Relaxed point defects in Ba3ScBi3 (Cmce)

Each is one defect in a periodic cell, named by the atoms that it adds and removes. Nearby atoms may have rearranged, and its site needn't be the most stable one. Unless it was free, the lattice is the bulk crystal's, which may come from another functional.

Be in place of one Sc atom (Ba24BeBi24Sc7, charge -1), relaxed in r2SCAN+rVV10:
56
Lattice="10.8779 -3.7407 0 0 -14.9628 0 0 -7.4814 -14.4951" pbc="T T T"
Sc 9.042 -14.964 -14.492
Sc 1.835 -11.221 -14.49
Bi 10.717 -20.91 -13.022
Bi 0.001 -9.526 -13.011
Bi 7.428 -23.889 -12.814
Ba 7.114 -20.261 -12.669
Bi 3.469 -20.237 -12.739
Bi 7.404 -16.537 -12.732
Bi 3.476 -12.789 -12.724
Ba 3.869 -16.411 -12.596
Ba 7.023 -12.565 -12.608
Ba 3.86 -8.844 -12.585
Ba 10.772 -24.755 -12.356
Ba -0.001 -13.741 -12.271
Ba 0.017 -17.397 -9.496
Ba 0.012 -9.889 -9.527
Ba 3.87 -20.1 -9.203
Ba 7.043 -16.359 -9.184
Ba 3.853 -12.616 -9.173
Ba 7.061 -8.858 -9.223
Bi 7.406 -20.235 -9.031
Bi 3.496 -16.494 -9.031
Bi 7.391 -12.757 -9.033
Bi 3.514 -9.025 -9.019
Bi 0.009 -5.843 -8.773
Bi 0.02 -13.294 -8.748
Sc 1.86 -7.481 -7.253
Sc 9.049 -18.705 -7.249
Sc 1.858 -14.965 -7.239
Sc 9.035 -11.224 -7.249
Bi 0.016 -16.63 -5.738
Bi 0.011 -9.12 -5.726
Bi 7.412 -17.168 -5.47
Bi 3.51 -13.437 -5.454
Bi 7.391 -9.69 -5.464
Bi 3.505 -5.934 -5.488
Ba 3.875 -17.31 -5.299
Ba 7.06 -13.587 -5.271
Ba 3.847 -9.825 -5.316
Ba 7.043 -6.079 -5.313
Ba 0.012 -12.525 -4.991
Ba 0.014 -5.072 -4.969
Ba 0.001 -1.222 -2.217
Ba 10.771 -12.64 -2.146
Ba 3.884 -13.549 -1.881
Ba 7.026 -9.87 -1.894
Ba 3.854 -6.085 -1.918
Ba 7.11 -17.149 -1.821
Bi 3.466 -9.686 -1.771
Bi 7.403 -5.914 -1.761
Bi 3.49 -2.192 -1.756
Bi 7.439 -13.494 -1.673
Bi 10.704 -16.493 -1.473
Bi 0.005 -5.433 -1.481
Be 9.057 -14.958 -0.002
Sc 1.768 -11.226 -0.005

Be in place of one Sc atom (Ba24BeBi24Sc7, charge +1), relaxed in r2SCAN+rVV10:
56
Lattice="10.8779 -3.7407 0 0 -14.9628 0 0 -7.4814 -14.4951" pbc="T T T"
Be 9.435 -22.437 -14.468
Sc 1.798 -18.695 -14.48
Sc 9.087 -14.957 -14.49
Bi 7.382 -23.513 -13.218
Bi 10.83 -20.835 -12.971
Bi 0.012 -9.464 -13.047
Bi 3.499 -20.198 -12.713
Bi 7.408 -16.425 -12.685
Bi 3.487 -12.73 -12.723
Ba 6.981 -12.648 -12.668
Ba 3.83 -16.364 -12.561
Ba 3.809 -8.8 -12.606
Ba 7.16 -19.995 -12.447
Ba 10.812 -24.724 -12.337
Ba 0.03 -13.68 -12.229
Ba 10.846 -13.611 -9.553
Ba 0.022 -17.381 -9.45
Ba 3.837 -20.067 -9.171
Ba 7.029 -16.327 -9.151
Ba 3.795 -12.583 -9.174
Bi 7.343 -12.673 -9.096
Ba 6.962 -8.82 -9.114
Bi 7.382 -20.249 -8.957
Bi 3.501 -16.462 -9.007
Bi 3.457 -8.991 -9.042
Bi 10.811 -9.566 -8.776
Bi 0.006 -13.272 -8.725
Sc 1.797 -7.474 -7.259
Sc 9.051 -18.695 -7.232
Sc 1.851 -14.951 -7.22
Sc 8.993 -11.211 -7.241
Bi 0.002 -16.64 -5.745
Bi 10.821 -12.853 -5.707
Bi 7.382 -17.147 -5.505
Bi 3.467 -5.956 -5.5
Ba 6.97 -13.608 -5.394
Bi 3.489 -13.428 -5.419
Bi 7.339 -9.754 -5.39
Ba 3.834 -17.327 -5.32
Ba 3.788 -9.829 -5.307
Ba 7.016 -6.101 -5.334
Ba 0.014 -12.518 -5.013
Ba 10.849 -8.821 -4.933
Ba 0.038 -1.274 -2.255
Ba 10.764 -12.67 -2.126
Ba 7.171 -17.403 -2.012
Ba 3.809 -13.587 -1.861
Ba 3.804 -6.08 -1.943
Ba 6.951 -9.753 -1.819
Bi 3.436 -9.663 -1.767
Bi 7.395 -6.012 -1.794
Bi 3.526 -2.234 -1.777
Bi 10.83 -16.56 -1.49
Bi 10.875 -9.224 -1.446
Bi 7.365 -13.922 -1.208
Sc 1.834 -3.729 -0.01

Be in place of one Sc atom (Ba24BeBi24Sc7, charge +3), relaxed in r2SCAN+rVV10:
56
Lattice="10.8779 -3.7407 0 0 -14.9628 0 0 -7.4814 -14.4951" pbc="T T T"
Sc 1.656 -18.783 -14.384
Bi 8.012 -24.016 -13.254
Bi 10.789 -20.727 -13.045
Bi 0.012 -9.569 -13.001
Bi 3.587 -20.215 -12.774
Bi 7.377 -16.501 -12.756
Bi 3.545 -12.727 -12.762
Ba 3.913 -8.908 -12.653
Ba 7.183 -20.086 -12.645
Ba 3.825 -16.372 -12.602
Ba 7.086 -12.654 -12.634
Ba 0.032 -13.586 -12.204
Ba 0.268 -21.222 -11.971
Ba 0.046 -17.336 -9.502
Ba 10.875 -13.633 -9.486
Ba 3.916 -20.053 -9.159
Ba 7.047 -16.306 -9.201
Ba 3.843 -12.572 -9.197
Bi 7.442 -20.256 -9.1
Bi 7.396 -12.665 -9.071
Bi 3.487 -8.925 -9.123
Ba 7.056 -8.865 -9.064
Bi 3.501 -16.424 -9.027
Bi 0.002 -13.24 -8.688
Bi 10.843 -9.445 -8.588
Sc 9.038 -18.699 -7.281
Sc 1.839 -7.465 -7.259
Sc 1.83 -14.93 -7.221
Sc 9.043 -11.226 -7.199
Bi 0.015 -9.195 -5.763
Bi 10.862 -20.344 -5.739
Bi 7.348 -17.158 -5.571
Bi 3.502 -5.961 -5.485
Ba 3.793 -17.323 -5.361
Ba 6.991 -13.578 -5.356
Bi 3.436 -13.426 -5.391
Ba 3.79 -9.844 -5.362
Bi 7.353 -9.723 -5.429
Ba 7.043 -6.092 -5.326
Ba 10.814 -16.293 -4.869
Ba 10.867 -8.779 -4.949
Ba 10.766 -12.524 -2.236
Ba 10.818 -5.052 -2.219
Ba 6.916 -17.259 -2.074
Ba 3.948 -13.57 -1.895
Ba 6.94 -9.806 -1.903
Ba 3.802 -6.127 -1.941
Bi 3.27 -9.841 -1.781
Bi 7.365 -5.966 -1.783
Bi 3.419 -2.16 -1.794
Bi 7.447 -13.494 -1.679
Bi -0.001 -5.436 -1.477
Bi 10.308 -16.707 -1.001
Be 9.178 -14.59 -0.093
Sc 9.055 -7.504 -0.016
Sc 1.823 -3.746 -0.019

Be in place of one Sc atom (Ba24BeBi24Sc7, atomic moments summing to 0.6 μB), relaxed in r2SCAN+rVV10:
56
Lattice="10.8779 -3.7407 0 0 -14.9628 0 0 -7.4814 -14.4951" pbc="T T T"
Sc 9.061 -14.967 -14.493
Bi 10.757 -20.894 -13.009
Bi 0.01 -9.51 -13.027
Bi 7.432 -23.805 -12.931
Bi 3.488 -20.24 -12.752
Bi 7.413 -16.517 -12.72
Bi 3.486 -12.767 -12.733
Ba 7.141 -20.161 -12.593
Ba 3.864 -16.401 -12.597
Ba 7.015 -12.619 -12.63
Ba 3.824 -8.843 -12.602
Ba 10.808 -24.749 -12.359
Ba 0.018 -13.719 -12.264
Ba 0.037 -17.391 -9.472
Ba 0.009 -9.888 -9.537
Ba 3.872 -20.098 -9.196
Ba 7.054 -16.351 -9.172
Ba 3.845 -12.616 -9.178
Ba 7.039 -8.853 -9.183
Bi 7.386 -12.732 -9.059
Bi 7.41 -20.25 -9.009
Bi 3.512 -16.494 -9.031
Bi 3.509 -9.015 -9.032
Bi 10.871 -9.583 -8.786
Bi 0.028 -13.296 -8.745
Sc 9.035 -11.226 -7.251
Sc 1.845 -7.484 -7.262
Sc 9.061 -18.706 -7.244
Sc 1.872 -14.969 -7.241
Bi 0.025 -16.638 -5.745
Bi 0.001 -9.127 -5.722
Bi 7.416 -17.167 -5.47
Bi 3.519 -13.436 -5.456
Bi 3.507 -5.951 -5.5
Bi 7.39 -9.719 -5.439
Ba 3.871 -17.322 -5.319
Ba 7.045 -13.592 -5.313
Ba 3.847 -9.831 -5.325
Ba 7.052 -6.092 -5.325
Ba 0.038 -12.537 -5.02
Ba 0.02 -5.08 -4.966
Ba 0.007 -1.252 -2.231
Ba 10.795 -12.661 -2.142
Ba 7.143 -17.25 -1.903
Ba 3.822 -13.56 -1.883
Ba 6.999 -9.82 -1.86
Ba 3.848 -6.089 -1.931
Bi 3.449 -9.678 -1.774
Bi 7.407 -5.94 -1.772
Bi 3.517 -2.205 -1.769
Bi 7.417 -13.604 -1.555
Bi 10.742 -16.516 -1.49
Bi 0.006 -5.457 -1.474
Be 9.178 -14.965 0
Sc 1.779 -11.227 -0.006
Sc 1.839 -3.738 -0.012

Be in place of one Sc atom (Ba24BeBi24Sc7, charge +2, atomic moments summing to 0.6 μB), relaxed in r2SCAN+rVV10:
56
Lattice="10.8779 -3.7407 0 0 -14.9628 0 0 -7.4814 -14.4951" pbc="T T T"
Be 9.441 -22.437 -14.474
Sc 1.798 -18.693 -14.479
Sc 9.09 -14.954 -14.486
Bi 7.377 -23.491 -13.245
Bi 0.016 -9.459 -13.054
Bi 10.825 -20.819 -12.989
Bi 3.489 -20.194 -12.705
Bi 7.409 -16.423 -12.686
Bi 3.483 -12.73 -12.724
Ba 6.977 -12.66 -12.668
Ba 3.834 -16.36 -12.564
Ba 3.792 -8.813 -12.596
Ba 7.157 -19.978 -12.435
Ba 10.799 -24.739 -12.331
Ba 0.027 -13.658 -12.225
Ba 10.844 -13.609 -9.561
Ba 0.023 -17.376 -9.445
Ba 3.827 -20.075 -9.157
Ba 7.036 -16.318 -9.156
Ba 3.797 -12.58 -9.179
Bi 7.345 -12.671 -9.095
Ba 6.957 -8.828 -9.089
Bi 7.385 -20.252 -8.954
Bi 3.5 -16.466 -9.008
Bi 3.453 -8.999 -9.037
Bi 10.816 -9.559 -8.774
Bi 0.011 -13.266 -8.715
Sc 1.798 -7.475 -7.257
Sc 9.053 -18.696 -7.23
Sc 1.852 -14.953 -7.221
Sc 8.996 -11.208 -7.243
Bi 0.002 -16.65 -5.753
Bi 10.824 -12.86 -5.714
Bi 7.38 -17.142 -5.51
Bi 3.47 -5.95 -5.503
Ba 6.969 -13.599 -5.408
Bi 3.483 -13.423 -5.418
Bi 7.346 -9.752 -5.389
Ba 3.825 -17.33 -5.317
Ba 3.792 -9.817 -5.316
Ba 7.021 -6.105 -5.324
Ba 0.013 -12.523 -5.012
Ba 10.854 -8.827 -4.931
Ba 0.033 -1.294 -2.255
Ba 10.764 -12.663 -2.146
Ba 7.169 -17.412 -2.029
Ba 3.811 -13.596 -1.865
Ba 3.811 -6.078 -1.941
Bi 3.429 -9.667 -1.768
Ba 6.964 -9.744 -1.822
Bi 7.402 -6.009 -1.79
Bi 3.538 -2.24 -1.77
Bi 10.829 -16.577 -1.473
Bi 10.871 -9.234 -1.438
Bi 7.373 -13.919 -1.198
Sc 1.832 -3.735 -0.014
